Relaxed structures: NbVInC

In NbVInC, one Nb atom in 8 was replaced by Zr, Mo or Ta. All runs used one cell of 32 atoms, in which the atoms and the lattice relaxed.

NbVInC (P-3m1), relaxed in r2SCAN+rVV10:
{"group": "P-3m1", "cell": {"a": 3.107, "c": 13.857}, "sites": [["C", "1a", 0, 0, 0], ["C", "1b", 0, 0, 0.5], ["In", "2d", "1/3", "2/3", 0.2642], ["Nb", "2d", "1/3", "2/3", 0.9112], ["V", "2d", "1/3", "2/3", 0.5707]]}

NbVInC (P-3m1), relaxed in HSE12:
{"group": "P-3m1", "cell": {"a": 3.108, "c": 13.757}, "sites": [["C", "1a", 0, 0, 0], ["C", "1b", 0, 0, 0.5], ["In", "2d", "1/3", "2/3", 0.2645], ["Nb", "2d", "1/3", "2/3", 0.9121], ["V", "2d", "1/3", "2/3", 0.5677]]}

Zr substituting for Nb in NbVInC (P-3m1), 1 in 8, relaxed in r2SCAN:
{"group": "P3m1", "cell": {"a": 6.257, "c": 13.93}, "sites": [["C", "1b", "1/3", "2/3", 0.5009], ["C", "1b", "1/3", "2/3", 0.9995], ["C", "3d", 0.3323, 0.1661, 0.5004], ["C", "3d", 0.3363, 0.1681, 0.9979], ["In", "1a", 0, 0, 0.7354], ["In", "1c", "2/3", "1/3", 0.2633], ["In", "3d", 0.0006, 0.5003, 0.7352], ["In", "3d", 0.1694, 0.3387, 0.2667], ["Nb", "1c", "2/3", "1/3", 0.9094], ["Nb", "3d", 0.1666, 0.3333, 0.9109], ["Nb", "3d", 0.5009, 0.0018, 0.0867], ["V", "1a", 0, 0, 0.4297], ["V", "1c", "2/3", "1/3", 0.5701], ["V", "3d", 0.0001, 0.5, 0.4317], ["V", "3d", 0.1664, 0.3329, 0.57], ["Zr", "1a", 0, 0, 0.0928]]}

Zr substituting for Nb in NbVInC (P-3m1), 1 in 8, relaxed in PBEsol:
{"group": "P3m1", "cell": {"a": 6.204, "c": 13.847}, "sites": [["C", "1b", "1/3", "2/3", 0.5008], ["C", "1b", "1/3", "2/3", 0.9995], ["C", "3d", 0.3326, 0.1663, 0.5005], ["C", "3d", 0.336, 0.168, 0.998], ["In", "1a", 0, 0, 0.7357], ["In", "1c", "2/3", "1/3", 0.2632], ["In", "3d", 0.0006, 0.5003, 0.7354], ["In", "3d", 0.1692, 0.3384, 0.2664], ["Nb", "1c", "2/3", "1/3", 0.9096], ["Nb", "3d", 0.1667, 0.3333, 0.9111], ["Nb", "3d", 0.5008, 0.0017, 0.0865], ["V", "1a", 0, 0, 0.4288], ["V", "1c", "2/3", "1/3", 0.5713], ["V", "3d", 0.1664, 0.3329, 0.5712], ["V", "3d", 0.5001, 0.0001, 0.4304], ["Zr", "1a", 0, 0, 0.0926]]}

Zr substituting for Nb in NbVInC (P-3m1), 1 in 8, relaxed in r2SCAN+rVV10:
{"group": "P3m1", "cell": {"a": 6.237, "c": 13.891}, "sites": [["C", "1b", "1/3", "2/3", 0.5008], ["C", "1b", "1/3", "2/3", 0.9995], ["C", "3d", 0.3323, 0.1661, 0.5004], ["C", "3d", 0.3363, 0.1681, 0.9979], ["In", "1a", 0, 0, 0.7354], ["In", "1c", "2/3", "1/3", 0.2635], ["In", "3d", 0.0006, 0.5003, 0.7351], ["In", "3d", 0.1693, 0.3387, 0.2668], ["Nb", "1c", "2/3", "1/3", 0.9091], ["Nb", "3d", 0.1667, 0.3333, 0.9105], ["Nb", "3d", 0.5008, 0.0017, 0.0872], ["V", "1a", 0, 0, 0.4292], ["V", "1c", "2/3", "1/3", 0.5707], ["V", "3d", 0.1664, 0.3329, 0.5705], ["V", "3d", 0.5, 0.0001, 0.4311], ["Zr", "1a", 0, 0, 0.0931]]}

Zr substituting for Nb in NbVInC (P-3m1), 1 in 8, relaxed in HSE06:
{"group": "P3m1", "cell": {"a": 6.243, "c": 13.836}, "sites": [["C", "1b", "1/3", "2/3", 0.5008], ["C", "1b", "1/3", "2/3", 0.9995], ["C", "3d", 0.332, 0.166, 0.5004], ["C", "3d", 0.3361, 0.168, 0.998], ["In", "1a", 0, 0, 0.7352], ["In", "1c", "2/3", "1/3", 0.2634], ["In", "3d", 0.0006, 0.5003, 0.735], ["In", "3d", 0.1692, 0.3384, 0.267], ["Nb", "1c", "2/3", "1/3", 0.9098], ["Nb", "3d", 0.1666, 0.3333, 0.9116], ["Nb", "3d", 0.501, 0.0019, 0.086], ["V", "1a", 0, 0, 0.4315], ["V", "1c", "2/3", "1/3", 0.5681], ["V", "3d", 0, 0.5, 0.4337], ["V", "3d", 0.1666, 0.3332, 0.568], ["Zr", "1a", 0, 0, 0.0923]]}

Mo substituting for Nb in NbVInC (P-3m1), 1 in 8, relaxed in r2SCAN:
{"group": "P3m1", "cell": {"a": 6.229, "c": 13.844}, "sites": [["C", "1b", "1/3", "2/3", 0.0005], ["C", "1b", "1/3", "2/3", 0.4996], ["C", "3d", 0.3334, 0.1667, 0.0014], ["C", "3d", 0.334, 0.167, 0.4996], ["In", "1a", 0, 0, 0.7363], ["In", "1c", "2/3", "1/3", 0.2645], ["In", "3d", 0, 0.5, 0.7364], ["In", "3d", 0.1649, 0.3298, 0.2623], ["Mo", "1a", 0, 0, 0.0856], ["Nb", "1c", "2/3", "1/3", 0.9122], ["Nb", "3d", 0.0004, 0.5002, 0.0887], ["Nb", "3d", 0.1666, 0.3332, 0.913], ["V", "1a", 0, 0, 0.4305], ["V", "1c", "2/3", "1/3", 0.57], ["V", "3d", 0.1667, 0.3335, 0.5701], ["V", "3d", 0.5001, 0.0003, 0.4288]]}

Mo substituting for Nb in NbVInC (P-3m1), 1 in 8, relaxed in PBEsol:
{"group": "P3m1", "cell": {"a": 6.165, "c": 13.803}, "sites": [["C", "1b", "1/3", "2/3", 0.0004], ["C", "1b", "1/3", "2/3", 0.4996], ["C", "3d", 0.333, 0.1665, 0.0014], ["C", "3d", 0.3339, 0.1669, 0.4996], ["In", "1a", 0, 0, 0.7367], ["In", "1c", "2/3", "1/3", 0.264], ["In", "3d", 0.165, 0.33, 0.262], ["In", "3d", 0.5, 0, 0.7368], ["Mo", "1a", 0, 0, 0.0855], ["Nb", "1c", "2/3", "1/3", 0.9125], ["Nb", "3d", 0.0005, 0.5002, 0.0886], ["Nb", "3d", 0.1666, 0.3333, 0.9129], ["V", "1a", 0, 0, 0.4284], ["V", "1c", "2/3", "1/3", 0.5717], ["V", "3d", 0.1667, 0.3335, 0.5717], ["V", "3d", 0.5001, 0.0001, 0.4272]]}

Mo substituting for Nb in NbVInC (P-3m1), 1 in 8, relaxed in r2SCAN+rVV10:
{"group": "P3m1", "cell": {"a": 6.206, "c": 13.816}, "sites": [["C", "1b", "1/3", "2/3", 0.0004], ["C", "1b", "1/3", "2/3", 0.4996], ["C", "3d", 0.3333, 0.1666, 0.0014], ["C", "3d", 0.334, 0.167, 0.4996], ["In", "1a", 0, 0, 0.7362], ["In", "1c", "2/3", "1/3", 0.2645], ["In", "3d", 0, 0.5, 0.7363], ["In", "3d", 0.1649, 0.3298, 0.2624], ["Mo", "1a", 0, 0, 0.0862], ["Nb", "1c", "2/3", "1/3", 0.9119], ["Nb", "3d", 0.0004, 0.5002, 0.089], ["Nb", "3d", 0.1666, 0.3331, 0.9126], ["V", "1a", 0, 0, 0.4298], ["V", "1c", "2/3", "1/3", 0.5706], ["V", "3d", 0.1667, 0.3335, 0.5707], ["V", "3d", 0.5001, 0.0002, 0.4281]]}

Mo substituting for Nb in NbVInC (P-3m1), 1 in 8, relaxed in HSE06:
{"group": "P3m1", "cell": {"a": 6.215, "c": 13.738}, "sites": [["C", "1b", "1/3", "2/3", 0.0005], ["C", "1b", "1/3", "2/3", 0.4998], ["C", "3d", 0.3338, 0.1669, 0.0013], ["C", "3d", 0.3346, 0.1673, 0.4996], ["In", "1a", 0, 0, 0.736], ["In", "1c", "2/3", "1/3", 0.2652], ["In", "3d", 0.1649, 0.3299, 0.2624], ["In", "3d", 0.5001, 0.0002, 0.7362], ["Mo", "1a", 0, 0, 0.085], ["Nb", "1c", "2/3", "1/3", 0.9126], ["Nb", "3d", 0.0002, 0.5001, 0.0883], ["Nb", "3d", 0.1666, 0.3332, 0.9135], ["V", "1a", 0, 0, 0.4329], ["V", "1c", "2/3", "1/3", 0.5681], ["V", "3d", 0.1666, 0.3333, 0.5682], ["V", "3d", 0.5001, 0.0002, 0.4305]]}

Ta substituting for Nb in NbVInC (P-3m1), 1 in 8, relaxed in r2SCAN:
{"group": "P3m1", "cell": {"a": 6.232, "c": 13.888}, "sites": [["C", "1b", "1/3", "2/3", 0], ["C", "1b", "1/3", "2/3", 0.4998], ["C", "3d", 0.3313, 0.1657, 0.0005], ["C", "3d", 0.3333, 0.1667, 0.4999], ["In", "1a", 0, 0, 0.7357], ["In", "1c", "2/3", "1/3", 0.2642], ["In", "3d", 0.1663, 0.3326, 0.2641], ["In", "3d", 0.5002, 0.0004, 0.7358], ["Nb", "1c", "2/3", "1/3", 0.9124], ["Nb", "3d", 0.0003, 0.5002, 0.0889], ["Nb", "3d", 0.1669, 0.3338, 0.9114], ["Ta", "1a", 0, 0, 0.0873], ["V", "1a", 0, 0, 0.4298], ["V", "1c", "2/3", "1/3", 0.5699], ["V", "3d", 0, 0.5, 0.4297], ["V", "3d", 0.1667, 0.3334, 0.57]]}

Ta substituting for Nb in NbVInC (P-3m1), 1 in 8, relaxed in PBEsol:
{"group": "P3m1", "cell": {"a": 6.175, "c": 13.826}, "sites": [["C", "1b", "1/3", "2/3", 0], ["C", "1b", "1/3", "2/3", 0.4999], ["C", "3d", 0.3318, 0.1659, 0.0003], ["C", "3d", 0.3333, 0.1667, 0.4999], ["In", "1a", 0, 0, 0.7361], ["In", "1c", "2/3", "1/3", 0.2638], ["In", "3d", 0.1665, 0.3329, 0.2638], ["In", "3d", 0.5002, 0.0003, 0.7362], ["Nb", "1c", "2/3", "1/3", 0.9125], ["Nb", "3d", 0.0003, 0.5001, 0.0886], ["Nb", "3d", 0.1668, 0.3337, 0.9116], ["Ta", "1a", 0, 0, 0.0874], ["V", "1a", 0, 0, 0.4284], ["V", "1c", "2/3", "1/3", 0.5714], ["V", "3d", 0, 0.5, 0.4283], ["V", "3d", 0.1667, 0.3334, 0.5715]]}

Ta substituting for Nb in NbVInC (P-3m1), 1 in 8, relaxed in r2SCAN+rVV10:
{"group": "P3m1", "cell": {"a": 6.21, "c": 13.857}, "sites": [["C", "1b", "1/3", "2/3", 0], ["C", "1b", "1/3", "2/3", 0.4998], ["C", "3d", 0.3314, 0.1657, 0.0005], ["C", "3d", 0.3333, 0.1667, 0.4999], ["In", "1a", 0, 0, 0.7357], ["In", "1c", "2/3", "1/3", 0.2643], ["In", "3d", 0.1663, 0.3326, 0.2642], ["In", "3d", 0.5002, 0.0004, 0.7358], ["Nb", "1c", "2/3", "1/3", 0.912], ["Nb", "3d", 0.0003, 0.5002, 0.0892], ["Nb", "3d", 0.1669, 0.3337, 0.911], ["Ta", "1a", 0, 0, 0.0877], ["V", "1a", 0, 0, 0.4292], ["V", "1c", "2/3", "1/3", 0.5705], ["V", "3d", 0, 0.5, 0.4291], ["V", "3d", 0.1667, 0.3334, 0.5707]]}

Ta substituting for Nb in NbVInC (P-3m1), 1 in 8, relaxed in HSE06:
{"group": "P3m1", "cell": {"a": 6.223, "c": 13.782}, "sites": [["C", "1b", "1/3", "2/3", 0], ["C", "1b", "1/3", "2/3", 0.4999], ["C", "3d", 0.3316, 0.1658, 0.0003], ["C", "3d", 0.3334, 0.1667, 0.4999], ["In", "1a", 0, 0, 0.7356], ["In", "1c", "2/3", "1/3", 0.2643], ["In", "3d", 0.1665, 0.333, 0.2645], ["In", "3d", 0.5001, 0.0003, 0.7356], ["Nb", "1c", "2/3", "1/3", 0.9129], ["Nb", "3d", 0.0002, 0.5001, 0.0881], ["Nb", "3d", 0.1669, 0.3338, 0.912], ["Ta", "1a", 0, 0, 0.087], ["V", "1a", 0, 0, 0.4319], ["V", "1c", "2/3", "1/3", 0.5678], ["V", "3d", 0.1666, 0.3333, 0.568], ["V", "3d", 0.5, 0, 0.4318]]}

Ta substituting for Nb in NbVInC (P-3m1), 1 in 8, relaxed in HSE12:
{"group": "P3m1", "cell": {"a": 6.213, "c": 13.755}, "sites": [["C", "1b", "1/3", "2/3", 0], ["C", "1b", "1/3", "2/3", 0.4999], ["C", "3d", 0.3316, 0.1658, 0.0003], ["C", "3d", 0.3335, 0.1667, 0.4999], ["In", "1a", 0, 0, 0.7355], ["In", "1c", "2/3", "1/3", 0.2645], ["In", "3d", 0.1665, 0.333, 0.2646], ["In", "3d", 0.5001, 0.0002, 0.7355], ["Nb", "1c", "2/3", "1/3", 0.9126], ["Nb", "3d", 0.0002, 0.5001, 0.0883], ["Nb", "3d", 0.1669, 0.3338, 0.9118], ["Ta", "1a", 0, 0, 0.0873], ["V", "1a", 0, 0, 0.4323], ["V", "1c", "2/3", "1/3", 0.5675], ["V", "3d", 0, 0.5, 0.4321], ["V", "3d", 0.1666, 0.3332, 0.5677]]}
